Relaxed structures from a DFT study of the etch step (*Si)2(*SiH)SnH + HCl(g) → (*Si)2SnHCl + *SiH2 (HCl breaking the Sn-Si dimer bond; Sn in place of the reacting Si atom) on Si(100)-(2×1), with one H on each dimer atom

They can include metastable forms, forms that only their symmetry keeps from distorting, and reference structures, such as a clean host or a free molecule. Many lattices were held, and may come from another functional. Learned potentials proposed many of the starting structures, and made any amorphous part.

A slab (1 Cl, 25 H, 55 Si and 1 Sn atoms), relaxed in r2SCAN+rVV10 with the first 32 atoms held:
82
Lattice="10.8715 0 0 0 10.8715 0 0 0 25" pbc="T T F"
H 0.806 0.806 6.005
H 6.239 0.804 6
H 1.912 1.912 6.005
H 7.35 1.914 6
H 3.524 3.524 6.005
H 8.957 3.522 6
H 4.63 4.63 6.005
H 10.068 4.632 6
H 0.804 6.239 6
H 6.242 6.242 6.005
H 7.348 7.348 6.005
H 1.914 7.35 6
H 3.522 8.957 6
H 8.959 8.959 6.005
H 4.632 10.068 6
H 10.066 10.066 6.005
Si 0 0 6.928
Si 5.436 0 6.928
Si 2.718 2.718 6.928
Si 8.154 2.718 6.928
Si 0 5.436 6.928
Si 5.436 5.436 6.928
Si 2.718 8.154 6.928
Si 8.154 8.154 6.928
Si 4.077 1.359 8.287
Si 9.513 1.359 8.287
Si 1.359 4.077 8.287
Si 6.795 4.077 8.287
Si 4.077 6.795 8.287
Si 9.513 6.795 8.287
Si 1.359 9.513 8.287
Si 6.795 9.513 8.287
Si 8.131 0.022 9.64
Si 5.457 2.696 9.648
Si 10.867 2.734 9.641
Si 8.156 5.422 9.637
Si 2.695 5.459 9.645
Si 0.029 8.125 9.645
Si 5.419 8.158 9.642
Si 2.732 10.867 9.638
Si 4.072 4.081 10.927
Si 9.515 9.508 10.909
Si 1.385 1.382 10.956
Si 9.508 4.079 11.03
Si 6.771 6.77 10.957
Si 4.074 9.515 11.033
Si 6.796 1.357 11.081
Si 1.366 6.789 11.093
Si 8.154 8.149 12.226
Si 0.006 10.87 12.224
Si 2.759 2.747 12.3
Si 5.405 5.396 12.302
Si 8.183 2.731 12.444
Si 5.421 10.842 12.445
Si 10.834 5.421 12.45
Si 2.733 8.189 12.457
Si 9.578 1.274 13.698
Si 4.03 1.387 13.732
Si 1.318 3.939 13.718
Si 6.766 4.123 13.731
Si 4.214 6.831 13.728
Si 9.437 6.872 13.719
Si 6.879 9.448 13.701
Si 1.28 9.59 13.721
Si 10.343 8.681 14.93
Si 8.647 10.379 14.911
Si 2.213 0.49 14.952
Si 0.468 2.152 14.962
Si 5.51 2.644 15.049
Si 7.668 5.936 14.951
Si 6.006 7.682 14.966
Sn 2.484 5.66 15.215
H 6.468 1.689 15.681
H 1.319 6.835 15.679
H 4.797 3.361 16.134
H 2.579 0.103 16.345
H 0.087 2.549 16.347
H 8.057 5.569 16.343
H 10.671 8.353 16.345
H 8.272 10.756 16.304
H 5.613 8.061 16.353
Cl 3.144 4.937 17.37

A slab (1 Cl, 25 H, 55 Si and 1 Sn atoms), relaxed in r2SCAN+rVV10 with the first 32 atoms held:
82
Lattice="10.8715 0 0 0 10.8715 0 0 0 25" pbc="T T F"
H 0.806 0.806 6.005
H 6.239 0.804 6
H 1.912 1.912 6.005
H 7.35 1.914 6
H 3.524 3.524 6.005
H 8.957 3.522 6
H 4.63 4.63 6.005
H 10.068 4.632 6
H 0.804 6.239 6
H 6.242 6.242 6.005
H 7.348 7.348 6.005
H 1.914 7.35 6
H 3.522 8.957 6
H 8.959 8.959 6.005
H 4.632 10.068 6
H 10.066 10.066 6.005
Si 0 0 6.928
Si 5.436 0 6.928
Si 2.718 2.718 6.928
Si 8.154 2.718 6.928
Si 0 5.436 6.928
Si 5.436 5.436 6.928
Si 2.718 8.154 6.928
Si 8.154 8.154 6.928
Si 4.077 1.359 8.287
Si 9.513 1.359 8.287
Si 1.359 4.077 8.287
Si 6.795 4.077 8.287
Si 4.077 6.795 8.287
Si 9.513 6.795 8.287
Si 1.359 9.513 8.287
Si 6.795 9.513 8.287
Si 8.128 0.025 9.641
Si 5.453 2.7 9.648
Si 10.855 2.738 9.642
Si 8.173 5.413 9.638
Si 2.696 5.457 9.644
Si 0.028 8.126 9.641
Si 5.415 8.171 9.642
Si 2.74 10.854 9.638
Si 1.368 1.362 10.925
Si 4.07 4.081 10.933
Si 6.792 6.786 10.923
Si 9.514 9.51 10.904
Si 6.791 1.363 11.081
Si 9.51 4.075 11.065
Si 1.364 6.79 11.086
Si 4.078 9.518 11.065
Si 8.158 8.153 12.221
Si 10.869 10.868 12.219
Si 2.72 2.721 12.26
Si 5.431 5.434 12.254
Si 8.161 2.72 12.472
Si 10.855 5.433 12.471
Si 2.718 8.176 12.468
Si 5.432 10.867 12.474
Si 9.577 1.265 13.707
Si 4.008 1.417 13.738
Si 1.346 3.95 13.718
Si 6.734 4.145 13.728
Si 4.204 6.815 13.709
Si 9.436 6.873 13.715
Si 6.893 9.454 13.706
Si 1.28 9.595 13.713
Si 0.467 2.168 14.948
Si 7.653 5.947 14.939
Si 5.988 7.688 14.937
Si 10.37 8.659 14.933
Si 8.667 10.363 14.932
Si 2.203 0.497 14.951
Si 5.071 3.086 15.003
Sn 3.222 4.943 15.156
H 2.57 0.09 16.338
H 0.077 2.562 16.332
H 5.552 2.621 16.334
H 8.036 5.579 16.334
H 5.596 8.061 16.329
H 10.752 8.28 16.325
H 8.284 10.743 16.323
H 2.778 5.388 16.769
H 2.747 3.86 17.912
Cl 2.764 2.671 18.407

A slab (1 Cl, 25 H, 55 Si and 1 Sn atoms), relaxed in r2SCAN+rVV10 with the first 32 atoms held:
82
Lattice="10.8715 0 0 0 10.8715 0 0 0 25" pbc="T T F"
H 0.806 0.806 6.005
H 6.239 0.804 6
H 1.912 1.912 6.005
H 7.35 1.914 6
H 3.524 3.524 6.005
H 8.957 3.522 6
H 4.63 4.63 6.005
H 10.068 4.632 6
H 0.804 6.239 6
H 6.242 6.242 6.005
H 7.348 7.348 6.005
H 1.914 7.35 6
H 3.522 8.957 6
H 8.959 8.959 6.005
H 4.632 10.068 6
H 10.066 10.066 6.005
Si 0 0 6.928
Si 5.436 0 6.928
Si 2.718 2.718 6.928
Si 8.154 2.718 6.928
Si 0 5.436 6.928
Si 5.436 5.436 6.928
Si 2.718 8.154 6.928
Si 8.154 8.154 6.928
Si 4.077 1.359 8.287
Si 9.513 1.359 8.287
Si 1.359 4.077 8.287
Si 6.795 4.077 8.287
Si 4.077 6.795 8.287
Si 9.513 6.795 8.287
Si 1.359 9.513 8.287
Si 6.795 9.513 8.287
Si 8.129 0.026 9.641
Si 5.454 2.701 9.648
Si 10.854 2.738 9.642
Si 8.171 5.414 9.639
Si 2.697 5.458 9.644
Si 0.028 8.126 9.641
Si 5.415 8.17 9.642
Si 2.74 10.852 9.638
Si 1.368 1.362 10.922
Si 4.073 4.083 10.932
Si 6.789 6.785 10.926
Si 9.514 9.51 10.904
Si 6.791 1.363 11.081
Si 9.507 4.076 11.065
Si 1.365 6.792 11.087
Si 4.077 9.514 11.067
Si 8.156 8.156 12.22
Si 10.87 10.868 12.22
Si 2.717 2.724 12.252
Si 5.427 5.437 12.262
Si 8.158 2.721 12.475
Si 10.854 5.434 12.466
Si 2.722 8.171 12.475
Si 5.434 10.864 12.471
Si 9.574 1.264 13.707
Si 4.004 1.416 13.725
Si 1.353 3.959 13.71
Si 6.737 4.151 13.734
Si 4.199 6.804 13.727
Si 9.435 6.874 13.709
Si 6.89 9.45 13.709
Si 1.279 9.592 13.715
Si 2.201 0.504 14.942
Si 0.469 2.177 14.935
Si 7.661 5.953 14.946
Si 5.987 7.686 14.947
Si 10.367 8.658 14.933
Si 8.665 10.361 14.932
Si 5.047 3.1 14.982
Sn 3.193 4.954 15.194
H 2.571 0.122 16.337
H 0.095 2.566 16.326
H 5.534 2.598 16.31
H 8.069 5.583 16.331
H 5.602 8.069 16.336
H 10.744 8.278 16.326
H 8.284 10.743 16.324
H 2.717 5.374 16.784
H 5.695 4.048 17.685
Cl 5.698 5.099 18.423

A slab (1 Cl, 25 H, 55 Si and 1 Sn atoms), relaxed in r2SCAN+rVV10 with the first 32 atoms held:
82
Lattice="10.8715 0 0 0 10.8715 0 0 0 25" pbc="T T F"
H 0.806 0.806 6.005
H 6.239 0.804 6
H 1.912 1.912 6.005
H 7.35 1.914 6
H 3.524 3.524 6.005
H 8.957 3.522 6
H 4.63 4.63 6.005
H 10.068 4.632 6
H 0.804 6.239 6
H 6.242 6.242 6.005
H 7.348 7.348 6.005
H 1.914 7.35 6
H 3.522 8.957 6
H 8.959 8.959 6.005
H 4.632 10.068 6
H 10.066 10.066 6.005
Si 0 0 6.928
Si 5.436 0 6.928
Si 2.718 2.718 6.928
Si 8.154 2.718 6.928
Si 0 5.436 6.928
Si 5.436 5.436 6.928
Si 2.718 8.154 6.928
Si 8.154 8.154 6.928
Si 4.077 1.359 8.287
Si 9.513 1.359 8.287
Si 1.359 4.077 8.287
Si 6.795 4.077 8.287
Si 4.077 6.795 8.287
Si 9.513 6.795 8.287
Si 1.359 9.513 8.287
Si 6.795 9.513 8.287
Si 8.131 0.022 9.641
Si 5.457 2.697 9.648
Si 10.867 2.735 9.641
Si 8.157 5.422 9.637
Si 2.694 5.46 9.644
Si 0.029 8.125 9.644
Si 5.419 8.159 9.642
Si 2.732 10.868 9.637
Si 4.072 4.081 10.926
Si 9.515 9.508 10.908
Si 1.384 1.383 10.955
Si 9.508 4.079 11.031
Si 6.772 6.771 10.957
Si 4.075 9.517 11.031
Si 6.796 1.358 11.081
Si 1.366 6.789 11.093
Si 0.005 -0.001 12.223
Si 8.155 8.149 12.227
Si 2.757 2.749 12.299
Si 5.405 5.397 12.299
Si 8.183 2.732 12.444
Si 5.422 10.842 12.444
Si 10.835 5.422 12.452
Si 2.733 8.192 12.453
Si 9.577 1.274 13.698
Si 4.028 1.387 13.728
Si 1.319 3.94 13.722
Si 6.764 4.124 13.728
Si 4.212 6.834 13.723
Si 9.436 6.872 13.72
Si 6.878 9.448 13.701
Si 1.278 9.59 13.718
Si 2.213 0.489 14.95
Si 10.343 8.682 14.929
Si 8.647 10.379 14.911
Si 0.468 2.152 14.962
Si 5.502 2.649 15.044
Si 7.664 5.937 14.951
Si 6.002 7.682 14.963
Sn 2.484 5.668 15.215
H 6.455 1.697 15.684
H 1.309 6.841 15.66
H 4.78 3.371 16.12
H 2.579 0.102 16.343
H 0.088 2.545 16.348
H 8.051 5.57 16.344
H 10.671 8.357 16.345
H 8.276 10.752 16.306
H 5.609 8.061 16.35
Cl 3.157 4.989 17.379

A slab (1 Cl, 25 H, 55 Si and 1 Sn atoms), relaxed in r2SCAN+rVV10 with the first 32 atoms held:
82
Lattice="10.8715 0 0 0 10.8715 0 0 0 25" pbc="T T F"
H 0.806 0.806 6.006
H 6.239 0.804 6
H 1.912 1.912 6.006
H 7.35 1.914 6
H 3.524 3.524 6.006
H 8.957 3.522 6
H 4.63 4.63 6.006
H 10.068 4.632 6
H 0.804 6.239 6
H 6.242 6.242 6.006
H 7.348 7.348 6.006
H 1.914 7.35 6
H 3.522 8.957 6
H 8.959 8.959 6.006
H 4.632 10.068 6
H 10.066 10.066 6.006
Si 0 0 6.928
Si 5.436 0 6.928
Si 2.718 2.718 6.928
Si 8.154 2.718 6.928
Si 0 5.436 6.928
Si 5.436 5.436 6.928
Si 2.718 8.154 6.928
Si 8.154 8.154 6.928
Si 4.077 1.359 8.287
Si 9.513 1.359 8.287
Si 1.359 4.077 8.287
Si 6.795 4.077 8.287
Si 4.077 6.795 8.287
Si 9.513 6.795 8.287
Si 1.359 9.513 8.287
Si 6.795 9.513 8.287
Si 8.131 0.023 9.641
Si 5.457 2.697 9.649
Si 10.867 2.735 9.642
Si 8.157 5.422 9.638
Si 2.694 5.46 9.645
Si 0.029 8.125 9.645
Si 5.42 8.159 9.642
Si 2.732 10.869 9.638
Si 4.072 4.081 10.927
Si 9.516 9.509 10.909
Si 1.384 1.383 10.956
Si 9.509 4.079 11.031
Si 6.772 6.771 10.957
Si 4.075 9.518 11.031
Si 6.796 1.359 11.082
Si 1.366 6.79 11.093
Si 0.005 0 12.224
Si 8.155 8.149 12.227
Si 2.757 2.749 12.301
Si 5.405 5.397 12.299
Si 8.183 2.733 12.445
Si 5.421 10.843 12.445
Si 10.835 5.422 12.453
Si 2.732 8.193 12.453
Si 9.577 1.274 13.699
Si 4.028 1.388 13.73
Si 1.32 3.941 13.723
Si 6.764 4.125 13.729
Si 4.212 6.835 13.721
Si 9.436 6.872 13.72
Si 6.879 9.448 13.7
Si 1.279 9.591 13.72
Si 10.344 8.681 14.93
Si 8.648 10.378 14.911
Si 2.213 0.49 14.952
Si 0.468 2.152 14.963
Si 5.516 2.637 15.044
Si 7.664 5.938 14.951
Si 6.002 7.683 14.963
Sn 2.49 5.666 15.215
H 6.482 1.673 15.647
H 1.317 6.835 15.677
H 4.816 3.338 16.148
H 2.579 0.103 16.345
H 0.089 2.546 16.35
H 8.05 5.572 16.345
H 5.608 8.062 16.349
H 10.671 8.355 16.346
H 8.277 10.749 16.307
Cl 3.193 4.981 17.367
